Relaxed structures from a DFT study of B on Ga's site next to a vacancy of As in GaAs (F-43m)

They can include metastable forms and reference structures, such as a clean host or a free molecule. Learned potentials proposed many of the starting structures, and made any amorphous part.

A periodic cell (As127BGa127, charge +1), relaxed in DD-r2SCAN (8.6% exact exchange):
255
Lattice="-11.3151 11.3151 11.3151 11.3151 -11.3151 11.3151 11.3151 11.3151 -11.3151" pbc="T T T"
Ga 8.492 11.297 -8.492
As 7.081 7.072 -7.061
As 9.906 9.889 -7.076
As 7.089 12.685 -7.054
Ga 5.65 11.297 -5.65
Ga 8.481 14.135 -5.661
Ga 5.66 5.665 -5.646
Ga 11.332 5.662 -5.642
Ga 8.498 8.489 -5.644
As 15.554 7.074 -4.252
As 18.372 4.249 -4.222
As 7.081 4.253 -4.233
As 12.746 4.292 -4.185
As 9.922 7.073 -4.22
As 7.066 9.889 -4.236
As 7.073 15.549 -4.239
Ga 5.665 2.836 -2.824
Ga 11.326 2.841 -2.816
Ga 16.961 2.862 -2.787
Ga 8.5 5.662 -2.81
Ga 14.177 5.726 -2.766
Ga 5.65 8.48 -2.82
Ga 11.313 8.535 -2.83
Ga 8.465 11.327 -2.84
Ga 5.648 14.14 -2.83
As 7.091 1.436 -1.408
As 18.378 1.414 -1.412
As 4.24 4.243 -1.415
As 9.958 4.292 -1.396
As 7.068 7.068 -1.407
As 4.237 9.903 -1.415
As 9.877 9.912 -1.421
As 7.063 12.731 -1.411
As 4.236 15.555 -1.416
As 15.542 4.283 -1.34
As 12.851 7.278 -1.291
Ga 5.668 0.011 -0.001
Ga 16.964 -0.002 0.004
Ga 2.825 2.823 -0.006
Ga 14.116 2.804 -0.026
Ga 19.772 2.84 0.003
Ga 8.521 2.858 0.007
Ga 5.654 5.654 0.007
Ga 11.377 5.726 0.035
Ga 2.823 8.485 0
Ga 8.474 8.49 0.002
Ga 5.65 11.313 0.003
Ga 2.821 14.138 -0.002
Ga 8.49 14.137 -0.005
Ga 5.655 16.965 -0.002
Ga 2.827 19.8 -0.004
Ga 16.615 5.703 0.408
As 7.077 -1.404 1.416
As 12.721 -1.422 1.423
As 4.243 1.416 1.412
As 9.924 1.431 1.42
As 15.557 1.418 1.414
As 21.201 1.419 1.412
As 1.411 4.24 1.409
As 7.072 4.239 1.419
As 18.344 4.242 1.439
As 12.802 4.282 1.4
As 4.239 7.072 1.419
As 9.89 7.074 1.412
As 1.413 9.908 1.418
As 7.068 9.903 1.419
As 4.239 12.731 1.416
As 1.412 15.558 1.412
As 7.076 15.551 1.416
Ga 14.55 5.703 2.473
Ga 5.662 -2.827 2.827
Ga 11.299 -2.828 2.846
Ga 16.978 -2.828 2.835
Ga 2.83 -0.002 2.823
Ga 8.495 0.01 2.836
Ga 14.146 -0.002 2.822
Ga -0.003 2.825 2.821
Ga 5.658 2.82 2.835
Ga 11.355 2.862 2.819
Ga 2.826 5.649 2.828
Ga 8.484 5.652 2.832
Ga 11.402 8.432 2.753
Ga -0.001 8.488 2.823
Ga 5.654 8.488 2.835
Ga -2.821 11.341 2.841
Ga 2.826 11.326 2.841
Ga 8.504 11.298 2.829
Ga 5.662 14.135 2.831
Ga 0.003 14.151 2.838
Ga -2.818 16.98 2.833
Ga 2.834 16.969 2.827
Ga 0.007 19.795 2.823
Ga 17.006 2.783 2.863
As 12.927 7.012 4.044
As 7.069 -4.243 4.248
As 4.246 -1.412 4.241
As 15.55 -1.422 4.244
As 1.416 1.415 4.236
As 12.731 1.414 4.236
As -1.412 4.234 4.246
As 4.243 4.236 4.248
As 9.921 4.249 4.23
As 15.582 4.242 4.201
As 1.413 7.073 4.236
As 7.075 7.072 4.242
As -1.413 9.908 4.241
As 9.972 9.871 4.183
As -4.242 12.749 4.246
As 7.085 12.723 4.245
As 4.246 15.554 4.245
As 1.42 18.383 4.241
As 12.702 -4.246 4.268
As 9.876 -1.42 4.27
As 7.073 1.408 4.257
As -4.208 7.02 4.28
As 4.243 9.911 4.25
As 1.419 12.751 4.264
As -1.405 15.568 4.254
Ga 11.418 5.671 5.548
Ga 2.83 -2.825 5.647
Ga -0.013 0.012 5.638
Ga 14.146 2.84 5.629
Ga 0 5.66 5.649
Ga 14.129 8.439 5.625
Ga 8.528 8.481 5.623
Ga 11.322 11.3 5.639
Ga 11.274 -5.657 5.693
Ga 8.45 -2.834 5.701
Ga 14.132 -2.83 5.662
Ga 5.657 -0.017 5.676
Ga 11.307 0.001 5.657
Ga 2.822 2.822 5.663
Ga 8.498 2.831 5.654
Ga 16.948 5.623 5.672
Ga 5.659 5.656 5.657
Ga -2.805 8.505 5.683
Ga 2.828 8.487 5.651
Ga -5.647 11.341 5.667
Ga 0.004 11.328 5.664
Ga 5.663 11.325 5.668
Ga 8.481 14.146 5.671
Ga -2.819 14.159 5.669
Ga 2.834 14.173 5.694
Ga 5.659 16.967 5.656
As 1.406 -1.403 7.05
As 12.738 4.248 7.048
As 9.963 7.059 7.007
As 7.097 9.895 7.048
As 12.739 9.883 7.046
As 9.834 -4.256 7.136
As 15.551 -4.243 7.076
As 7.01 -1.444 7.145
As 12.716 -1.417 7.076
As -1.417 1.416 7.071
As 4.243 1.402 7.088
As 9.887 1.405 7.079
As 15.555 1.419 7.058
As 7.077 4.238 7.067
As 1.416 4.251 7.067
As -1.408 7.066 7.079
As 4.246 7.077 7.065
As -4.246 9.908 7.075
As 1.413 9.897 7.066
As -1.408 12.744 7.079
As 4.247 12.746 7.097
As 9.906 12.72 7.06
Ga 8.52 5.658 8.447
Ga 11.298 -8.484 8.484
Ga 14.137 -5.667 8.48
Ga 11.297 -2.834 8.491
Ga 2.778 0.015 8.478
Ga 8.466 -0.015 8.495
Ga 14.137 0.003 8.479
Ga 5.658 2.828 8.491
Ga 11.311 2.831 8.471
Ga -0.017 2.853 8.471
Ga -2.839 5.66 8.488
Ga 2.83 5.67 8.48
Ga 14.14 5.655 8.482
Ga -5.664 8.488 8.487
Ga 0.003 8.492 8.491
Ga 5.674 8.487 8.471
Ga 11.319 8.481 8.469
Ga -2.824 11.328 8.492
Ga 2.832 11.305 8.481
Ga 8.485 11.316 8.48
Ga 8.375 -5.644 8.591
Ga 5.58 -2.883 8.575
As 9.876 -7.067 9.911
As 12.723 -4.247 9.897
As 9.874 -1.432 9.912
As 1.403 1.447 9.891
As 7.022 1.367 9.913
As 12.719 1.412 9.894
As 9.889 4.228 9.892
As -1.42 4.251 9.904
As 4.248 4.258 9.893
As -4.251 7.073 9.901
As 1.415 7.075 9.903
As 7.095 7.069 9.874
As 12.725 7.068 9.896
As -7.07 9.908 9.901
As -1.422 9.897 9.901
As 4.25 9.893 9.894
As 9.903 9.898 9.888
As 1.402 12.701 9.89
As 4.036 -1.526 10.019
As 6.871 -4.303 10.1
B 2.47 -2.462 10.958
Ga 11.309 -5.66 11.313
Ga 8.452 -2.876 11.301
Ga -0.01 0.015 11.266
Ga 5.548 -0.018 11.332
Ga 11.304 -0.01 11.312
Ga 8.458 2.811 11.31
Ga 2.816 2.868 11.303
Ga 11.307 5.648 11.31
Ga -0.008 5.67 11.317
Ga 5.667 5.671 11.306
Ga -2.837 8.487 11.316
Ga 2.83 8.489 11.318
Ga 8.489 8.485 11.305
Ga -0.006 11.305 11.32
Ga 11.306 11.318 11.309
As 1.531 -1.526 12.524
As 9.894 -4.244 12.73
As 7.065 -1.398 12.697
As -1.4 1.402 12.731
As 9.9 1.421 12.725
As 4.238 1.469 12.726
As 1.405 4.258 12.735
As 7.078 4.255 12.727
As -7.069 7.072 12.727
As -1.423 7.077 12.734
As 4.246 7.074 12.734
As 9.903 7.072 12.723
As -9.903 9.903 12.724
As 7.071 9.893 12.723
Ga 2.844 -0.018 14.036
Ga 8.499 -5.692 14.121
Ga 0.003 2.828 14.146
Ga -2.83 5.656 14.147
Ga 5.667 2.862 14.155
Ga 2.818 5.671 14.155
Ga 5.893 -2.634 14.38
As 1.425 1.367 15.509
As 4.209 -1.399 15.553
As -1.42 4.238 15.565
As 4.239 4.255 15.566
Ga 2.822 2.811 16.946
As 4.243 -4.244 18.382
As 4.237 1.421 18.388
As 1.404 4.228 18.377
Ga 2.824 -0.01 19.792
As 1.406 1.412 21.207

A periodic cell (As127BGa127, charge +3), relaxed in r2SCAN:
255
Lattice="-11.3357 11.3357 11.3357 11.3357 -11.3357 11.3357 11.3357 11.3357 -11.3357" pbc="T T T"
As 7.092 7.087 -7.077
As 9.916 9.916 -7.092
As 7.088 12.742 -7.08
Ga 5.672 5.675 -5.662
Ga 11.343 5.679 -5.663
Ga 8.508 8.51 -5.661
As 7.077 9.916 -4.253
As 7.092 4.261 -4.245
As 12.764 4.303 -4.204
As 9.933 7.088 -4.236
As 4.256 12.737 -4.235
Ga 11.319 8.558 -2.85
Ga 8.476 11.355 -2.853
Ga 5.677 2.846 -2.829
Ga 11.345 2.858 -2.824
Ga 8.506 5.679 -2.826
Ga 14.181 5.778 -2.822
Ga 5.656 8.502 -2.836
Ga 2.822 11.326 -2.824
Ga 5.659 14.172 -2.824
Ga 2.817 16.993 -2.811
As 7.101 1.441 -1.412
As 12.75 1.417 -1.419
As 15.542 4.241 -1.441
As 4.248 4.252 -1.421
As 9.965 4.303 -1.405
As 7.072 7.084 -1.422
As 4.247 9.916 -1.414
As 9.89 9.931 -1.429
As 7.077 12.755 -1.414
As 4.247 15.585 -1.41
As 12.872 7.292 -1.297
Ga 5.679 0.016 0.002
Ga 11.336 -0.004 0.004
Ga 2.838 2.832 -0.006
Ga 14.181 2.787 0.012
Ga 8.522 2.868 0.005
Ga 0.023 5.657 -0.016
Ga 5.659 5.669 0
Ga 11.346 5.777 0.012
Ga 2.833 8.499 0.003
Ga 8.466 8.517 -0.015
Ga 0.003 11.335 0.004
Ga 5.656 11.338 0
Ga 2.827 14.168 0.004
As 7.083 -1.413 1.415
As -1.402 1.402 1.422
As 4.25 1.42 1.413
As 9.907 1.41 1.412
As 15.584 1.38 1.415
As 1.424 4.249 1.414
As 7.074 4.249 1.417
As 12.728 4.241 1.374
As -1.38 7.087 1.415
As 4.247 7.082 1.42
As 9.867 7.089 1.413
As 1.424 9.929 1.421
As 7.072 9.924 1.418
As -1.411 12.764 1.412
As 4.246 12.756 1.417
As 1.413 15.588 1.415
Ga 11.346 8.49 2.725
Ga 11.319 -2.836 2.846
Ga 17.007 -2.836 2.839
Ga 2.833 0.003 2.823
Ga 8.489 -0.004 2.844
Ga 14.153 -0.023 2.845
Ga 19.835 -0.01 2.826
Ga 0.009 2.836 2.826
Ga 5.66 2.828 2.838
Ga 11.297 2.807 2.849
Ga 16.993 2.772 2.824
Ga -2.772 5.678 2.824
Ga 2.835 5.663 2.839
Ga 8.471 5.655 2.847
Ga 0.023 8.518 2.845
Ga 5.659 8.502 2.833
Ga 8.505 11.328 2.823
Ga -2.808 11.373 2.849
Ga 2.835 11.352 2.846
Ga 0.004 14.182 2.844
Ga 5.672 14.164 2.827
Ga -2.828 17.011 2.838
Ga 2.833 17.005 2.826
Ga -0.003 19.837 2.823
Ga 13.881 5.36 3.142
As 12.748 -4.249 4.25
As 4.251 -1.412 4.239
As 1.419 1.419 4.244
As 4.248 9.923 4.25
As 9.965 9.907 4.199
As 7.092 12.747 4.241
As 4.25 15.585 4.241
As 1.411 18.42 4.239
As 9.894 -1.421 4.268
As 15.582 -1.424 4.253
As 7.075 1.411 4.259
As 12.741 1.409 4.254
As -1.407 4.247 4.255
As 4.249 4.243 4.259
As 9.903 4.247 4.255
As 15.631 4.212 4.29
As -4.212 7.04 4.29
As 1.424 7.088 4.253
As 7.074 7.085 4.253
As 12.728 7.128 4.261
As -1.409 9.93 4.254
As -4.247 12.768 4.255
As 1.421 12.776 4.268
As -1.412 15.596 4.259
Ga 2.818 -2.819 5.633
Ga -0.019 0.019 5.642
Ga 8.522 8.497 5.634
Ga 8.467 -2.838 5.689
Ga 14.163 -2.838 5.67
Ga 5.657 -0.008 5.672
Ga 11.315 -0.01 5.679
Ga 16.995 -0.01 5.666
Ga -2.84 2.839 5.663
Ga 2.825 2.828 5.674
Ga 8.485 2.822 5.68
Ga 14.142 2.791 5.711
Ga -5.678 5.678 5.73
Ga 0.009 5.676 5.666
Ga 5.66 5.664 5.674
Ga 11.297 5.653 5.695
Ga -2.792 8.528 5.711
Ga 2.838 8.508 5.67
Ga 5.677 11.331 5.656
Ga -5.653 11.373 5.695
Ga 0.01 11.356 5.679
Ga -2.823 14.186 5.68
Ga 2.838 14.204 5.689
As 4.246 -4.247 7.034
As 15.582 -4.251 7.082
As 9.925 -4.245 7.074
As 1.404 -1.404 7.057
As 7.032 -1.428 7.132
As 12.748 -1.418 7.085
As -1.425 1.424 7.078
As 4.248 1.402 7.1
As 9.899 1.406 7.096
As -4.247 4.247 7.095
As 7.075 4.243 7.091
As 12.741 4.248 7.093
As 1.419 4.258 7.083
As -7.088 7.087 7.122
As -1.402 7.08 7.1
As 4.25 7.089 7.082
As 9.907 7.09 7.092
As -4.248 9.93 7.093
As 1.417 9.923 7.085
As 7.101 9.914 7.061
As 4.245 12.746 7.074
As -7.091 12.764 7.092
As -1.407 12.772 7.096
Ga 8.528 -5.683 8.464
Ga 14.171 -5.679 8.486
Ga 5.558 -2.846 8.513
Ga 11.339 -2.838 8.502
Ga 2.777 0.017 8.485
Ga 8.478 -0.01 8.512
Ga 5.657 2.83 8.51
Ga 11.315 2.823 8.512
Ga -0.019 2.86 8.483
Ga -2.837 5.676 8.512
Ga 2.833 5.679 8.499
Ga 8.489 5.658 8.506
Ga -5.658 8.518 8.525
Ga 0.009 8.513 8.512
Ga 5.679 8.5 8.486
Ga 11.336 8.498 8.506
Ga -8.498 11.335 8.506
Ga 2.837 11.332 8.502
Ga 8.513 11.325 8.481
Ga -2.823 11.356 8.512
Ga 5.682 14.143 8.464
As 9.926 -7.088 9.908
As 12.759 -4.254 9.908
As 7.094 -4.207 9.895
As 9.918 -1.415 9.917
As 1.404 1.445 9.906
As 7.032 1.37 9.93
As 12.748 1.417 9.919
As 9.894 4.234 9.923
As -1.42 4.258 9.922
As 4.251 4.263 9.914
As -4.25 7.088 9.926
As 1.419 7.089 9.922
As 7.083 7.087 9.915
As 12.742 7.081 9.926
As -7.082 9.929 9.926
As -1.418 9.923 9.92
As 4.254 9.911 9.908
As 9.918 9.918 9.914
As 7.087 12.744 9.908
As 4.043 -1.537 10.039
Ga 5.975 -5.975 11.048
B 2.467 -2.468 10.97
Ga 8.544 -8.544 11.309
Ga 8.548 -2.846 11.348
Ga -0.017 0.017 11.279
Ga 5.558 -0.011 11.348
Ga -2.828 2.828 11.328
Ga 8.467 2.813 11.34
Ga 2.818 2.869 11.321
Ga -5.664 5.663 11.338
Ga -0.003 5.679 11.336
Ga 5.666 5.676 11.336
Ga 11.319 5.656 11.338
Ga -8.499 8.499 11.335
Ga -2.833 8.508 11.34
Ga 2.836 8.502 11.339
Ga 8.503 8.498 11.329
Ga -11.326 11.326 11.325
Ga 5.678 11.313 11.319
As 1.536 -1.537 12.545
As 7.094 -1.393 12.709
As 4.246 1.468 12.749
As -7.082 7.082 12.749
As 9.915 7.085 12.749
As -9.916 9.916 12.749
As 7.086 9.912 12.749
As 7.123 -7.124 12.798
As -1.403 1.402 12.75
As -4.244 4.243 12.751
As 1.411 4.263 12.753
As 7.086 4.261 12.753
As -1.421 7.089 12.753
As 4.253 7.089 12.756
As 1.406 9.911 12.756
Ga 2.846 -0.011 14.06
Ga 0.008 2.83 14.159
Ga 5.68 2.864 14.183
Ga -2.829 5.664 14.163
Ga 2.833 5.676 14.169
Ga -5.67 8.502 14.162
Ga 5.975 -2.545 14.478
As 1.428 1.37 15.534
As 4.207 -1.392 15.597
As -1.412 4.243 15.577
As 4.25 4.261 15.589
As -4.25 7.085 15.577
Ga 0.01 -0.01 16.98
Ga -2.823 2.822 16.987
Ga 2.838 2.813 16.969
Ga -5.655 5.655 16.973
Ga 0.004 5.658 16.992
Ga 2.845 -2.846 17.05
As 1.415 -1.415 18.421
As -1.407 1.406 18.402
As -4.247 4.247 18.405
As 1.421 4.234 18.397
Ga 0.01 2.823 19.817
As 1.417 1.417 21.25

A periodic cell (As127BGa127, charge +1), relaxed in r2SCAN:
255
Lattice="-11.3357 11.3357 11.3357 11.3357 -11.3357 11.3357 11.3357 11.3357 -11.3357" pbc="T T T"
Ga 8.507 11.318 -8.508
As 7.094 7.085 -7.074
As 9.924 9.907 -7.089
As 7.101 12.709 -7.067
Ga 5.671 5.676 -5.656
Ga 11.353 5.672 -5.652
Ga 8.513 8.505 -5.655
Ga 5.66 11.318 -5.661
Ga 8.497 14.161 -5.671
As 7.094 4.261 -4.24
As 12.769 4.301 -4.192
As 18.406 4.257 -4.23
As 9.94 7.086 -4.228
As 7.079 9.907 -4.244
As 7.086 15.577 -4.247
Ga 5.676 2.841 -2.83
Ga 11.347 2.846 -2.821
Ga 16.992 2.868 -2.792
Ga 8.516 5.672 -2.815
Ga 14.203 5.738 -2.77
Ga 5.661 8.495 -2.825
Ga 11.334 8.55 -2.834
Ga 8.48 11.348 -2.846
Ga 5.658 14.166 -2.835
As 7.104 1.439 -1.41
As 18.411 1.417 -1.414
As 4.247 4.25 -1.418
As 9.976 4.301 -1.399
As 7.081 7.081 -1.41
As 4.244 9.921 -1.418
As 9.895 9.93 -1.424
As 7.076 12.754 -1.414
As 4.244 15.583 -1.419
As 15.571 4.292 -1.342
As 12.875 7.293 -1.293
Ga 5.678 0.011 -0.001
Ga 16.994 -0.001 0.005
Ga 2.83 2.829 -0.006
Ga 14.142 2.811 -0.026
Ga 19.808 2.846 0.003
Ga 8.537 2.863 0.007
Ga 5.664 5.664 0.007
Ga 11.398 5.738 0.035
Ga 2.828 8.5 0
Ga 8.489 8.505 0.002
Ga 5.66 11.334 0.003
Ga 2.826 14.164 -0.002
Ga 8.506 14.162 -0.005
Ga 5.666 16.995 -0.002
Ga 2.832 19.836 -0.004
Ga 16.648 5.719 0.408
As 7.091 -1.407 1.419
As 12.744 -1.424 1.426
As 4.251 1.418 1.414
As 9.942 1.434 1.422
As 15.585 1.422 1.417
As 21.239 1.421 1.415
As 1.414 4.248 1.411
As 7.085 4.247 1.421
As 12.826 4.292 1.403
As 18.377 4.25 1.441
As 4.247 7.084 1.421
As 9.908 7.087 1.414
As 1.415 9.926 1.42
As 7.081 9.921 1.422
As 4.246 12.754 1.419
As 1.414 15.586 1.415
As 7.089 15.579 1.419
Ga 14.575 5.719 2.48
Ga 5.672 -2.832 2.832
Ga 17.008 -2.833 2.84
Ga 2.836 -0.002 2.828
Ga 8.511 0.011 2.841
Ga 14.173 -0.001 2.826
Ga -0.003 2.83 2.826
Ga 5.668 2.825 2.84
Ga 11.376 2.868 2.824
Ga 2.831 5.66 2.833
Ga 8.499 5.663 2.837
Ga 11.423 8.448 2.758
Ga -0.001 8.503 2.829
Ga 5.664 8.504 2.84
Ga 2.831 11.347 2.846
Ga 8.519 11.319 2.835
Ga -2.828 11.36 2.846
Ga 0.002 14.176 2.843
Ga 5.673 14.16 2.836
Ga -2.824 17.011 2.839
Ga 2.839 17 2.832
Ga 0.007 19.831 2.828
Ga 11.319 -2.833 2.851
Ga 17.037 2.79 2.868
As 12.948 7.026 4.054
As 4.254 -1.415 4.248
As 1.418 1.418 4.243
As 12.754 1.417 4.243
As 9.938 4.257 4.238
As 15.609 4.25 4.209
As 1.415 7.086 4.244
As 7.088 7.085 4.25
As -1.416 9.926 4.249
As 9.99 9.889 4.191
As 1.422 18.417 4.249
As 7.082 -4.251 4.255
As 12.725 -4.254 4.275
As 9.894 -1.422 4.277
As 15.578 -1.424 4.252
As 7.085 1.411 4.265
As -1.414 4.242 4.254
As 4.251 4.244 4.256
As -4.216 7.032 4.287
As 4.251 9.929 4.258
As 7.097 12.746 4.253
As -4.25 12.772 4.254
As 1.422 12.775 4.272
As -1.408 15.597 4.261
As 4.254 15.583 4.253
Ga -0.013 0.012 5.648
Ga 14.171 2.846 5.64
Ga 11.437 5.681 5.56
Ga 8.544 8.497 5.633
Ga 14.154 8.455 5.636
Ga 11.342 11.32 5.649
Ga 11.296 -5.668 5.703
Ga 2.835 -2.831 5.657
Ga 8.466 -2.839 5.711
Ga 14.158 -2.835 5.672
Ga 5.667 -0.017 5.687
Ga 11.328 0.002 5.668
Ga 2.827 2.827 5.673
Ga 8.513 2.836 5.665
Ga 16.98 5.633 5.682
Ga 0 5.67 5.659
Ga 5.669 5.666 5.668
Ga -2.811 8.521 5.693
Ga 2.833 8.502 5.662
Ga 0.004 11.349 5.674
Ga 5.673 11.346 5.679
Ga -5.658 11.36 5.676
Ga -2.824 14.184 5.679
Ga 2.839 14.199 5.704
Ga 8.497 14.172 5.681
Ga 5.669 16.998 5.666
As 9.98 7.072 7.021
As 9.854 -4.263 7.148
As 15.579 -4.25 7.089
As 4.247 -4.249 7.075
As 1.409 -1.406 7.063
As 12.739 -1.419 7.088
As -1.42 1.418 7.084
As 4.251 1.404 7.101
As 9.906 1.408 7.091
As 15.583 1.421 7.071
As 7.09 4.246 7.081
As 1.418 4.259 7.081
As 12.761 4.256 7.062
As -1.411 7.079 7.092
As 4.254 7.09 7.078
As -4.254 9.926 7.088
As 1.416 9.916 7.079
As 7.11 9.913 7.062
As 12.762 9.901 7.06
As 9.924 12.743 7.073
As -1.411 12.767 7.092
As 4.254 12.77 7.11
As 7.023 -1.447 7.157
Ga 11.319 -8.5 8.499
Ga 14.163 -5.677 8.495
Ga 11.318 -2.839 8.507
Ga 2.784 0.013 8.494
Ga 8.482 -0.015 8.51
Ga 14.162 0.003 8.495
Ga 5.668 2.833 8.507
Ga 11.331 2.836 8.487
Ga -0.017 2.858 8.486
Ga -2.844 5.67 8.504
Ga 2.835 5.68 8.496
Ga 8.535 5.668 8.463
Ga 14.166 5.666 8.497
Ga -5.675 8.503 8.502
Ga 0.003 8.508 8.506
Ga 5.684 8.503 8.487
Ga 11.339 8.497 8.485
Ga -2.829 11.349 8.507
Ga 2.837 11.326 8.497
Ga 8.5 11.337 8.495
Ga 8.392 -5.654 8.605
Ga 5.59 -2.887 8.59
As 9.894 -7.08 9.929
As 12.746 -4.255 9.915
As 9.892 -1.434 9.93
As 1.406 1.449 9.909
As 7.034 1.369 9.931
As 12.742 1.415 9.912
As 9.906 4.236 9.911
As -1.423 4.259 9.922
As 4.255 4.265 9.911
As -4.259 7.086 9.919
As 1.417 7.088 9.921
As 7.107 7.082 9.893
As 12.748 7.081 9.914
As -7.083 9.926 9.919
As -1.425 9.916 9.919
As 4.258 9.912 9.912
As 9.92 9.917 9.907
As 1.405 12.725 9.909
As 4.042 -1.531 10.038
As 6.886 -4.31 10.116
B 2.477 -2.469 10.98
Ga 11.33 -5.67 11.334
Ga 8.468 -2.88 11.321
Ga -0.009 0.013 11.288
Ga 11.324 -0.01 11.333
Ga 8.473 2.815 11.331
Ga 2.821 2.872 11.324
Ga -0.007 5.68 11.338
Ga 5.677 5.68 11.326
Ga 11.327 5.658 11.33
Ga -2.842 8.502 11.337
Ga 2.835 8.505 11.338
Ga 8.504 8.501 11.326
Ga -0.006 11.326 11.34
Ga 11.327 11.339 11.33
Ga 5.558 -0.02 11.353
As 1.535 -1.531 12.545
As 7.077 -1.403 12.72
As 9.917 1.423 12.748
As 4.246 1.471 12.749
As 7.091 4.263 12.75
As 9.921 7.085 12.747
As -9.921 9.921 12.748
As 7.084 9.912 12.746
As 9.912 -4.252 12.754
As -1.402 1.404 12.754
As 1.408 4.265 12.759
As -7.082 7.084 12.751
As -1.425 7.09 12.757
As 4.253 7.087 12.757
Ga 8.515 -5.703 14.148
Ga 2.849 -0.02 14.061
Ga 0.003 2.833 14.172
Ga 5.677 2.867 14.18
Ga -2.835 5.666 14.173
Ga 2.823 5.68 14.181
Ga 5.895 -2.649 14.398
As 1.427 1.369 15.537
As 4.217 -1.403 15.58
As -1.423 4.246 15.593
As 4.247 4.263 15.594
Ga 2.828 2.815 16.976
As 4.25 -4.252 18.416
As 4.245 1.423 18.421
As 1.407 4.236 18.41
Ga 2.829 -0.01 19.828
As 1.409 1.415 21.245
